Relaxed structures from a DFT study of C substituting for Si at the Σ3 (112)[1-10] symmetric tilt grain boundary in fluorite CoSi2

They can include metastable forms and reference structures, such as a clean host or a free molecule. Learned potentials proposed many of the starting structures, and made any amorphous part.

A periodic cell (CCo66Si131), relaxed in r2SCAN with the first 27 atoms held:
198
Lattice="11.276 0 0 0 9.2068 0 0 0 24.1439" pbc="T T T"
Si 0.94 2.665 0.966
Si 4.698 2.665 0.966
Si 8.457 2.665 0.966
Co 0.94 4.941 1.145
Co 4.698 4.941 1.145
Co 8.457 4.941 1.145
Si 0.94 7.253 1.174
Si 4.698 7.253 1.174
Si 8.457 7.253 1.174
Si 0.94 2.049 22.768
Si 4.698 2.049 22.768
Si 8.457 2.049 22.768
Si 0.94 6.707 22.861
Si 4.698 6.707 22.861
Si 8.457 6.707 22.861
Co 0.94 4.336 22.952
Co 4.698 4.336 22.952
Co 8.457 4.336 22.952
Si 2.819 5.311 23.992
Si 6.578 5.311 23.992
Si 10.336 5.311 23.992
Co 2.819 7.699 24.004
Co 6.578 7.699 24.004
Co 10.336 7.699 24.004
Si 2.819 0.884 24.141
Si 6.578 0.884 24.141
Si 10.336 0.884 24.141
Co 2.819 1.848 2.002
Co 6.577 1.848 2.001
Co 10.337 1.848 2.001
Si 2.819 8.72 2.098
Si 6.578 8.718 2.096
Si 10.336 8.718 2.096
Si 2.819 4.173 2.216
Si 6.577 4.174 2.218
Si 10.338 4.173 2.217
Si 0.94 1.123 3.196
Si 4.697 1.124 3.195
Si 8.457 1.122 3.191
Si 0.941 5.704 3.274
Si 4.697 5.704 3.274
Si 8.457 5.702 3.278
Co 0.939 8.043 3.251
Co 4.698 8.043 3.251
Co 8.456 8.041 3.252
Si 2.82 2.613 4.258
Si 6.577 2.609 4.258
Si 10.339 2.609 4.258
Co 2.82 4.927 4.361
Co 6.573 4.924 4.367
Co 10.342 4.924 4.366
Si 2.818 7.237 4.353
Si 6.576 7.234 4.354
Si 10.336 7.234 4.353
Co 0.943 1.866 5.36
Co 4.697 1.865 5.36
Co 8.458 1.857 5.355
Si 8.458 4.159 5.431
Si 0.941 8.765 5.426
Si 4.7 8.764 5.427
Si 8.458 8.755 5.429
Si 0.945 4.17 5.456
Si 4.694 4.17 5.456
Si 6.577 1.085 6.446
Si 10.339 1.085 6.447
Si 2.82 1.096 6.468
Si 2.819 5.693 6.525
Si 6.562 5.682 6.539
Si 10.352 5.682 6.538
Co 2.82 7.997 6.521
Co 6.573 7.986 6.527
Co 10.342 7.986 6.525
Si 0.942 2.616 7.544
Si 4.697 2.616 7.544
Si 8.457 2.616 7.538
Co 8.458 4.922 7.616
Si 0.948 7.221 7.614
Si 4.691 7.221 7.616
Si 8.457 7.222 7.61
Co 0.964 4.925 7.664
Co 4.675 4.925 7.665
Co 6.576 1.835 8.62
Co 10.34 1.835 8.621
Co 2.82 1.859 8.646
Si 6.575 4.14 8.69
Si 10.341 4.14 8.691
Si 2.818 8.746 8.668
Si 6.568 8.738 8.667
Si 10.345 8.738 8.667
Si 2.819 4.154 8.754
Si 0.942 1.062 9.683
Si 4.698 1.063 9.682
Si 8.458 1.078 9.657
Si 0.953 5.597 9.839
Si 4.683 5.598 9.839
Si 8.456 5.615 9.77
Co 0.954 7.973 9.837
Co 4.681 7.974 9.84
Co 8.455 8 9.841
Si 6.57 7.138 10.71
Si 10.342 7.139 10.709
Si 2.818 2.502 10.772
Si 6.585 2.49 10.775
Si 10.333 2.492 10.773
Si 2.816 7.125 10.799
Co 6.593 4.849 10.892
Co 10.318 4.849 10.894
Co 2.816 4.834 11.12
Co 8.463 1.51 11.94
Co 4.718 1.545 11.958
Co 0.932 1.552 11.959
Si 0.945 3.876 12.011
Si 4.687 3.872 12.001
Si 8.455 3.876 11.967
Si 0.945 8.409 12.046
Si 4.693 8.398 12.05
Si 8.456 8.346 12.065
Si 2.828 1.973 13.143
Si 2.813 6.437 13.132
Si 6.581 6.611 13.058
Si 10.33 6.626 13.057
Si 6.604 1.999 13.248
Si 10.322 2.014 13.247
Co 6.564 4.324 13.243
Co 10.336 4.34 13.245
Co 4.68 7.445 14.085
Co 8.455 7.395 14.096
Co 0.955 7.467 14.084
Si 8.468 0.521 14.161
Si 0.957 0.578 14.177
Si 4.698 0.559 14.173
Co 2.798 4.048 14.153
Si 0.838 5.208 14.25
Si 4.773 5.181 14.243
Si 8.448 5.069 14.292
Si 2.822 8.255 15.248
Co 6.595 1.18 15.326
Co 10.342 1.2 15.325
Co 2.841 1.56 15.308
Si 6.58 3.519 15.346
Si 10.315 3.532 15.35
Si 6.577 8.109 15.272
Si 10.334 8.124 15.273
C 2.758 3.483 15.902
Co 4.513 4.191 16.259
Co 1.06 4.252 16.286
Si 0.939 6.624 16.329
Si 4.682 6.597 16.324
Si 8.455 6.596 16.339
Si 8.461 1.971 16.433
Co 8.442 4.28 16.434
Si 4.782 1.925 16.469
Si 0.897 1.97 16.455
Si 2.823 0.485 17.445
Si 6.507 5.006 17.449
Co 6.552 7.303 17.42
Co 10.345 7.326 17.424
Co 2.818 7.387 17.375
Si 6.592 0.405 17.496
Si 10.329 0.424 17.493
Si 10.372 5.024 17.459
Si 2.81 5.069 17.5
Si 0.938 3.518 18.547
Si 4.683 3.504 18.537
Si 0.94 8.12 18.518
Si 4.692 8.11 18.521
Si 8.449 8.085 18.513
Co 0.945 1.211 18.582
Co 4.701 1.196 18.593
Co 8.457 1.188 18.596
Si 8.454 3.494 18.584
Co 6.549 4.247 19.637
Co 2.816 4.271 19.64
Co 10.351 4.252 19.645
Si 2.818 6.587 19.583
Si 6.575 6.551 19.601
Si 10.334 6.557 19.599
Si 2.821 1.966 19.689
Si 6.576 1.953 19.685
Si 10.336 1.956 19.682
Si 0.941 0.438 20.722
Si 4.699 0.433 20.73
Si 8.458 0.424 20.732
Si 0.943 5.039 20.739
Si 4.688 5.037 20.738
Si 8.45 5.024 20.72
Co 0.94 7.331 20.68
Co 4.697 7.327 20.682
Co 8.455 7.32 20.685
Si 2.819 8.102 21.716
Si 6.577 8.1 21.717
Si 10.337 8.1 21.717
Si 2.819 3.578 21.816
Si 6.575 3.575 21.818
Si 10.337 3.576 21.821
Co 2.819 1.173 21.911
Co 6.579 1.174 21.911
Co 10.336 1.175 21.909

A periodic cell (CCo66Si131), relaxed in r2SCAN with the first 27 atoms held:
198
Lattice="11.276 0 0 0 9.2068 0 0 0 24.1439" pbc="T T T"
Si 0.94 2.665 0.966
Si 4.698 2.665 0.966
Si 8.457 2.665 0.966
Co 0.94 4.941 1.145
Co 4.698 4.941 1.145
Co 8.457 4.941 1.145
Si 0.94 7.253 1.174
Si 4.698 7.253 1.174
Si 8.457 7.253 1.174
Si 0.94 2.049 22.768
Si 4.698 2.049 22.768
Si 8.457 2.049 22.768
Si 0.94 6.707 22.861
Si 4.698 6.707 22.861
Si 8.457 6.707 22.861
Co 0.94 4.336 22.952
Co 4.698 4.336 22.952
Co 8.457 4.336 22.952
Si 2.819 5.311 23.992
Si 6.578 5.311 23.992
Si 10.336 5.311 23.992
Co 2.819 7.699 24.004
Co 6.578 7.699 24.004
Co 10.336 7.699 24.004
Si 2.819 0.884 24.141
Si 6.578 0.884 24.141
Si 10.336 0.884 24.141
Co 6.577 1.849 2
Co 2.82 1.852 2.002
Co 10.336 1.852 2.003
Si 2.817 8.722 2.097
Si 6.577 8.719 2.101
Si 10.337 8.722 2.096
Si 2.818 4.181 2.215
Si 6.578 4.175 2.209
Si 10.338 4.181 2.215
Si 0.939 1.137 3.199
Si 4.698 1.128 3.193
Si 8.456 1.128 3.193
Si 0.94 5.718 3.268
Si 4.696 5.713 3.271
Si 8.46 5.713 3.271
Co 4.692 8.049 3.259
Co 8.462 8.049 3.259
Co 0.939 8.057 3.256
Si 2.822 2.627 4.255
Si 6.577 2.619 4.253
Si 10.334 2.628 4.256
Co 6.578 4.934 4.348
Co 2.817 4.944 4.357
Co 10.339 4.944 4.357
Si 6.577 7.245 4.352
Si 2.813 7.258 4.375
Si 10.341 7.258 4.375
Co 0.941 1.899 5.363
Co 4.701 1.871 5.355
Co 8.455 1.871 5.355
Si 4.699 4.175 5.425
Si 8.458 4.174 5.425
Si 0.94 8.791 5.424
Si 4.685 8.77 5.438
Si 8.471 8.77 5.438
Si 0.94 4.207 5.451
Si 2.822 1.115 6.441
Si 10.334 1.115 6.44
Si 6.578 1.101 6.453
Si 2.821 5.711 6.517
Si 6.577 5.703 6.515
Si 10.332 5.711 6.517
Co 6.578 8.004 6.522
Co 2.795 8.017 6.571
Co 10.361 8.017 6.571
Si 4.703 2.635 7.54
Si 8.446 2.635 7.539
Si 0.937 2.69 7.527
Co 4.697 4.941 7.608
Co 8.458 4.941 7.608
Si 4.699 7.236 7.608
Si 8.456 7.237 7.609
Co 0.939 5.011 7.656
Si 0.939 7.281 7.69
Co 2.815 1.868 8.608
Co 6.575 1.853 8.641
Co 10.335 1.868 8.607
Si 2.818 4.162 8.671
Si 6.577 4.158 8.674
Si 10.336 4.162 8.671
Si 2.793 8.768 8.717
Si 6.575 8.755 8.665
Si 10.358 8.768 8.718
Si 0.937 1.133 9.585
Si 4.695 1.075 9.676
Si 8.457 1.076 9.672
Si 4.676 5.613 9.774
Si 8.474 5.613 9.774
Si 0.936 5.706 9.823
Co 4.672 7.99 9.829
Co 8.476 7.992 9.83
Co 0.936 8.212 10.311
Si 6.575 7.151 10.689
Si 2.825 2.473 10.783
Si 6.575 2.487 10.809
Si 10.325 2.472 10.781
Si 2.83 7.131 10.777
Si 10.319 7.132 10.777
Co 2.778 4.83 10.887
Co 10.37 4.829 10.887
Co 6.576 4.869 10.878
Co 0.935 1.164 11.863
Si 4.706 3.923 11.887
Si 8.445 3.917 11.891
Co 4.664 1.547 11.96
Co 8.488 1.54 11.957
Si 0.937 3.692 11.988
Si 8.427 8.35 12.06
Si 4.724 8.355 12.058
C 0.937 8.387 12.207
Si 6.574 6.533 13.033
Si 2.858 6.437 13.056
Si 10.29 6.44 13.057
Si 2.737 1.884 13.217
Si 10.409 1.887 13.218
Co 2.833 4.174 13.218
Co 10.32 4.177 13.22
Co 6.575 4.257 13.221
Si 6.577 1.939 13.251
Co 0.936 7.382 13.838
Si 0.936 0.399 14.112
Co 4.703 7.347 14.068
Co 8.444 7.345 14.071
Si 4.691 0.473 14.171
Si 8.458 0.472 14.171
Si 0.939 5.017 14.222
Si 4.695 5.013 14.275
Si 8.455 5.012 14.275
Si 2.798 8.042 15.209
Si 10.352 8.042 15.208
Co 2.79 1.113 15.301
Co 6.575 1.139 15.322
Co 10.358 1.114 15.301
Si 2.819 3.448 15.34
Si 10.331 3.449 15.34
Si 6.575 3.471 15.339
Si 6.575 8.065 15.265
Si 0.937 6.574 16.247
Si 4.697 6.563 16.317
Si 8.453 6.562 16.318
Si 0.936 1.944 16.408
Si 4.683 1.931 16.407
Si 8.467 1.931 16.407
Co 4.691 4.245 16.414
Co 8.459 4.245 16.414
Co 0.937 4.269 16.375
Co 2.8 7.314 17.381
Co 6.575 7.307 17.422
Co 10.351 7.314 17.381
Si 2.814 0.411 17.481
Si 6.576 0.407 17.488
Si 10.339 0.412 17.481
Si 2.81 5.01 17.48
Si 6.575 5.005 17.49
Si 10.34 5.011 17.48
Si 0.938 8.086 18.503
Si 4.684 8.076 18.498
Si 8.466 8.076 18.499
Co 0.938 1.187 18.583
Co 4.691 1.174 18.584
Co 8.461 1.174 18.584
Si 0.939 3.491 18.553
Si 4.698 3.476 18.577
Si 8.455 3.477 18.577
Si 2.816 6.548 19.578
Si 6.578 6.539 19.598
Si 10.339 6.549 19.578
Si 2.815 1.948 19.676
Si 6.575 1.94 19.673
Si 10.336 1.949 19.677
Co 2.816 4.241 19.663
Co 6.576 4.233 19.673
Co 10.337 4.241 19.663
Si 0.94 0.424 20.722
Si 4.698 0.419 20.724
Si 8.459 0.42 20.725
Si 0.939 5.028 20.731
Si 4.695 5.025 20.733
Si 8.457 5.025 20.733
Co 0.941 7.32 20.676
Co 4.695 7.317 20.676
Co 8.462 7.317 20.676
Si 2.819 8.093 21.711
Si 6.579 8.091 21.709
Si 10.339 8.093 21.711
Si 2.819 3.569 21.829
Si 6.578 3.566 21.834
Si 10.337 3.569 21.829
Co 2.82 1.168 21.909
Co 6.578 1.166 21.909
Co 10.336 1.169 21.909

A periodic cell (CCo66Si131), relaxed in r2SCAN with the first 27 atoms held:
198
Lattice="11.276 0 0 0 9.2068 0 0 0 24.1439" pbc="T T T"
Si 0.94 2.665 0.966
Si 4.698 2.665 0.966
Si 8.457 2.665 0.966
Co 0.94 4.941 1.145
Co 4.698 4.941 1.145
Co 8.457 4.941 1.145
Si 0.94 7.253 1.174
Si 4.698 7.253 1.174
Si 8.457 7.253 1.174
Si 0.94 2.049 22.768
Si 4.698 2.049 22.768
Si 8.457 2.049 22.768
Si 0.94 6.707 22.861
Si 4.698 6.707 22.861
Si 8.457 6.707 22.861
Co 0.94 4.336 22.952
Co 4.698 4.336 22.952
Co 8.457 4.336 22.952
Si 2.819 5.311 23.992
Si 6.578 5.311 23.992
Si 10.336 5.311 23.992
Co 2.819 7.699 24.004
Co 6.578 7.699 24.004
Co 10.336 7.699 24.004
Si 2.819 0.884 24.141
Si 6.578 0.884 24.141
Si 10.336 0.884 24.141
Co 2.818 1.848 2.005
Co 6.577 1.848 2.002
Co 10.337 1.849 2.005
Si 2.818 8.72 2.094
Si 6.577 8.719 2.094
Si 10.336 8.72 2.095
Si 2.818 4.173 2.218
Si 6.578 4.172 2.216
Si 10.337 4.173 2.218
Si 0.938 1.126 3.203
Si 4.696 1.124 3.199
Si 8.456 1.125 3.199
Co 0.938 8.046 3.247
Co 4.697 8.044 3.246
Co 8.456 8.044 3.246
Si 0.939 5.705 3.273
Si 4.696 5.703 3.275
Si 8.458 5.704 3.275
Si 2.818 2.612 4.265
Si 6.577 2.61 4.263
Si 10.336 2.612 4.265
Si 2.817 7.235 4.342
Si 6.575 7.233 4.339
Si 10.334 7.235 4.342
Co 2.814 4.926 4.365
Co 6.577 4.924 4.363
Co 10.338 4.926 4.365
Co 0.938 1.871 5.372
Co 4.698 1.867 5.365
Co 8.455 1.867 5.366
Si 4.695 4.165 5.444
Si 8.457 4.166 5.445
Si 0.938 8.772 5.418
Si 4.697 8.768 5.418
Si 8.455 8.769 5.417
Si 0.938 4.171 5.462
Si 2.819 1.099 6.471
Si 6.576 1.095 6.469
Si 10.332 1.099 6.471
Si 2.808 5.687 6.535
Si 6.575 5.684 6.535
Si 10.341 5.687 6.536
Co 2.815 7.995 6.501
Co 6.576 7.992 6.498
Co 10.336 7.995 6.501
Si 0.937 2.61 7.565
Si 4.697 2.61 7.562
Si 8.452 2.611 7.562
Co 4.686 4.918 7.635
Co 8.464 4.919 7.635
Si 0.937 7.219 7.575
Si 4.695 7.221 7.576
Si 8.455 7.221 7.577
Co 0.937 4.916 7.672
Si 2.817 8.764 8.636
Si 6.573 8.756 8.639
Si 10.33 8.764 8.637
Co 6.574 1.841 8.656
Co 2.821 1.857 8.662
Co 10.328 1.858 8.662
Si 6.575 4.148 8.707
Si 2.823 4.159 8.746
Si 10.327 4.16 8.746
Si 0.936 1.053 9.716
Si 4.7 1.069 9.746
Si 8.448 1.07 9.746
Si 0.935 5.598 9.839
Si 4.694 5.619 9.791
Si 8.453 5.619 9.792
Co 0.934 7.962 9.763
Co 4.694 7.981 9.768
Co 8.451 7.982 9.769
Si 2.82 7.164 10.653
Si 6.573 7.17 10.682
Si 10.326 7.164 10.654
Si 2.82 2.515 10.806
Si 6.573 2.514 10.813
Si 10.328 2.516 10.806
Co 6.573 4.888 10.902
Co 2.844 4.88 11.036
Co 10.302 4.879 11.036
Si 0.935 3.894 11.911
Co 0.936 1.556 12
Co 4.654 1.633 12.024
Co 8.493 1.634 12.023
Si 4.699 3.944 11.981
Si 8.446 3.945 11.979
Si 0.938 8.378 11.997
Si 4.687 8.467 11.99
Si 8.461 8.466 11.992
Si 2.929 6.644 12.934
Si 10.217 6.643 12.934
Si 6.572 6.639 13.021
Si 6.573 2.039 13.271
Si 2.764 2.141 13.283
Si 10.384 2.139 13.282
Co 6.574 4.375 13.291
Co 2.23 4.62 13.652
Co 10.92 4.62 13.653
Co 0.934 7.194 14.014
Co 4.698 7.433 14.041
Co 8.447 7.432 14.041
Si 0.936 0.468 14.135
Si 4.697 0.549 14.151
Si 8.45 0.548 14.152
Si 4.6 5.103 14.274
Si 8.549 5.103 14.273
C 0.937 5.476 14.708
Si 2.813 8.113 15.231
Si 10.334 8.112 15.23
Co 2.805 1.171 15.306
Co 6.573 1.203 15.325
Co 10.342 1.17 15.306
Si 6.574 8.13 15.251
Si 2.917 3.418 15.431
Si 10.231 3.418 15.43
Si 6.573 3.537 15.37
Co 0.936 4.314 16.124
Si 0.937 6.64 16.329
Si 4.707 6.618 16.307
Si 8.442 6.619 16.306
Si 0.936 1.958 16.421
Si 4.716 1.952 16.439
Si 8.432 1.952 16.439
Co 4.69 4.285 16.424
Co 8.459 4.285 16.424
Co 2.803 7.332 17.391
Co 6.575 7.345 17.414
Co 10.347 7.332 17.39
Si 2.821 0.428 17.484
Si 6.575 0.433 17.494
Si 10.331 0.429 17.484
Si 2.795 5.042 17.482
Si 6.575 5.045 17.503
Si 10.354 5.042 17.483
Si 0.938 3.523 18.492
Si 0.936 8.127 18.526
Si 4.687 8.101 18.51
Si 8.464 8.101 18.51
Co 0.937 1.223 18.574
Co 4.689 1.199 18.596
Co 8.462 1.199 18.596
Si 4.702 3.505 18.585
Si 8.449 3.506 18.584
Co 2.791 4.259 19.633
Co 10.361 4.258 19.633
Si 2.817 6.57 19.587
Si 6.577 6.559 19.595
Si 10.338 6.569 19.588
Si 2.814 1.961 19.688
Si 6.575 1.958 19.685
Si 10.336 1.961 19.688
Co 6.576 4.252 19.679
Si 0.94 0.443 20.718
Si 4.697 0.43 20.73
Si 8.458 0.43 20.73
Si 0.938 5.042 20.744
Si 4.683 5.033 20.73
Si 8.469 5.032 20.73
Co 0.94 7.335 20.678
Co 4.696 7.326 20.68
Co 8.46 7.326 20.68
Si 2.819 8.103 21.717
Si 6.578 8.098 21.716
Si 10.337 8.102 21.716
Si 2.816 3.578 21.814
Si 6.578 3.574 21.836
Si 10.34 3.578 21.815
Co 2.818 1.175 21.912
Co 6.578 1.172 21.912
Co 10.337 1.174 21.912

A slab (CCo66Si131), relaxed in r2SCAN with the first 27 atoms held:
198
Lattice="11.276 0 0 0 9.2068 0 0 0 36.63" pbc="T T F"
Si 0.942 2.056 15.955
Si 4.701 2.056 15.955
Si 8.459 2.056 15.955
Co 0.942 4.343 16.138
Co 4.701 4.343 16.138
Co 8.459 4.343 16.138
Si 0.942 6.712 16.061
Si 4.701 6.712 16.061
Si 8.459 6.712 16.061
Si 2.821 5.323 17.182
Si 6.58 5.323 17.182
Si 10.339 5.323 17.182
Co 2.821 7.716 17.198
Co 6.58 7.716 17.198
Co 10.339 7.716 17.198
Si 2.821 0.9 17.333
Si 6.58 0.9 17.333
Si 10.339 0.9 17.333
Si 0.942 2.677 18.299
Si 4.701 2.677 18.299
Si 8.459 2.677 18.299
Co 0.942 4.953 18.475
Co 4.701 4.953 18.475
Co 8.459 4.953 18.475
Si 0.942 7.269 18.515
Si 4.701 7.269 18.515
Si 8.459 7.269 18.515
Co 6.658 4.197 6.47
Co 10.268 4.195 6.469
Si 6.587 6.433 6.521
Si 10.337 6.432 6.521
Co 2.824 5.373 6.677
C 2.825 7.109 6.881
Co 1.063 7.215 7.337
Co 4.585 7.217 7.338
Co 8.462 7.291 7.41
Si 0.951 0.361 7.503
Si 4.695 0.362 7.504
Si 8.46 0.353 7.506
Si 0.831 4.903 7.485
Si 4.817 4.905 7.486
Si 8.463 4.986 7.495
Co 6.577 1.172 8.445
Co 10.347 1.171 8.444
Si 2.821 3.55 8.408
Si 6.532 8.069 8.443
Si 10.391 8.068 8.443
Co 2.823 1.228 8.481
Si 2.823 8.173 8.544
Si 6.602 3.427 8.565
Si 10.317 3.427 8.565
Si 8.462 1.926 9.592
Si 0.948 1.951 9.595
Si 4.7 1.951 9.594
Co 0.925 4.237 9.631
Co 4.72 4.237 9.631
Co 8.46 4.241 9.647
Si 0.942 6.538 9.568
Si 4.704 6.539 9.569
Si 8.46 6.544 9.574
Si 6.579 0.429 10.63
Si 10.343 0.429 10.629
Co 2.823 7.327 10.63
Co 6.572 7.323 10.623
Co 10.351 7.322 10.622
Si 2.823 0.46 10.667
Si 2.823 4.998 10.659
Si 6.584 5.014 10.689
Si 10.339 5.014 10.688
Si 0.945 8.099 11.719
Si 4.701 8.099 11.719
Si 8.461 8.092 11.705
Co 0.938 1.181 11.769
Co 4.708 1.181 11.769
Co 8.461 1.174 11.765
Si 0.944 3.48 11.791
Si 4.698 3.48 11.79
Si 8.458 3.472 11.797
Si 2.821 6.551 12.807
Si 6.579 6.553 12.805
Si 10.336 6.553 12.805
Si 2.822 1.949 12.86
Si 6.585 1.945 12.861
Si 10.336 1.945 12.861
Co 2.821 4.249 12.864
Co 6.581 4.246 12.871
Co 10.337 4.245 12.871
Si 0.94 0.435 13.917
Si 4.703 0.435 13.917
Si 8.459 0.432 13.914
Si 0.942 5.037 13.925
Si 4.701 5.038 13.925
Si 8.46 5.037 13.928
Co 0.941 7.33 13.887
Co 4.701 7.331 13.887
Co 8.459 7.329 13.883
Si 2.822 8.108 14.909
Si 6.582 8.107 14.907
Si 10.338 8.106 14.907
Si 2.821 3.578 15.025
Si 6.579 3.574 15.029
Si 10.339 3.574 15.029
Co 2.822 1.184 15.095
Co 6.582 1.18 15.099
Co 10.338 1.179 15.099
Co 2.821 1.868 19.336
Co 6.58 1.868 19.336
Co 10.338 1.869 19.336
Si 2.821 8.74 19.431
Si 6.58 8.74 19.431
Si 10.339 8.74 19.431
Si 2.821 4.191 19.542
Si 6.58 4.192 19.542
Si 10.338 4.192 19.542
Si 0.942 1.146 20.528
Si 4.701 1.146 20.528
Si 8.459 1.146 20.528
Si 0.942 5.732 20.594
Si 4.701 5.732 20.594
Si 8.459 5.732 20.593
Co 0.942 8.069 20.587
Co 4.7 8.069 20.587
Co 8.459 8.069 20.587
Si 2.822 2.643 21.592
Si 6.581 2.643 21.593
Si 10.339 2.643 21.592
Co 2.821 4.961 21.676
Co 6.579 4.962 21.676
Co 10.338 4.962 21.676
Si 2.821 7.267 21.681
Si 6.58 7.267 21.681
Si 10.338 7.267 21.681
Co 0.942 1.897 22.687
Co 4.701 1.897 22.687
Co 8.46 1.897 22.688
Si 0.941 4.191 22.745
Si 4.699 4.191 22.745
Si 8.458 4.191 22.744
Si 0.942 8.806 22.757
Si 4.701 8.806 22.757
Si 8.46 8.806 22.757
Si 2.82 1.139 23.799
Si 6.579 1.14 23.799
Si 10.338 1.14 23.799
Si 2.823 5.73 23.842
Si 6.582 5.73 23.842
Si 10.341 5.73 23.842
Co 2.821 8.04 23.847
Co 6.58 8.04 23.846
Co 10.338 8.04 23.846
Si 0.944 2.652 24.879
Si 4.702 2.652 24.879
Si 8.461 2.652 24.879
Co 0.944 4.947 24.911
Co 4.703 4.947 24.911
Co 8.462 4.947 24.911
Si 0.941 7.249 24.913
Si 4.7 7.249 24.913
Si 8.459 7.248 24.913
Co 2.823 1.882 25.983
Co 6.581 1.883 25.983
Co 10.34 1.883 25.983
Si 2.823 4.192 26.007
Si 6.582 4.192 26.007
Si 10.34 4.192 26.007
Si 2.821 8.786 26.012
Si 6.58 8.786 26.012
Si 10.339 8.786 26.012
Si 0.942 1.133 27.056
Si 4.701 1.133 27.056
Si 8.46 1.133 27.056
Si 0.946 5.709 27.059
Si 4.704 5.709 27.059
Si 8.463 5.709 27.058
Co 0.94 8.011 27.099
Co 4.699 8.011 27.099
Co 8.457 8.011 27.098
Si 2.825 2.674 28.142
Si 6.584 2.674 28.142
Si 10.342 2.674 28.142
Co 2.825 4.98 28.184
Co 6.584 4.981 28.184
Co 10.342 4.981 28.184
Si 2.819 7.222 28.188
Si 6.577 7.222 28.189
Si 10.335 7.222 28.189
Si 0.945 4.132 29.14
Si 4.704 4.132 29.14
Si 8.463 4.131 29.14
Si 0.949 8.845 29.146
Si 4.707 8.845 29.146
Si 8.466 8.844 29.145
Co 0.947 1.865 29.247
Co 4.705 1.865 29.247
Co 8.464 1.864 29.247
Si 2.827 1.1 30.136
Si 6.585 1.1 30.136
Si 10.344 1.1 30.136
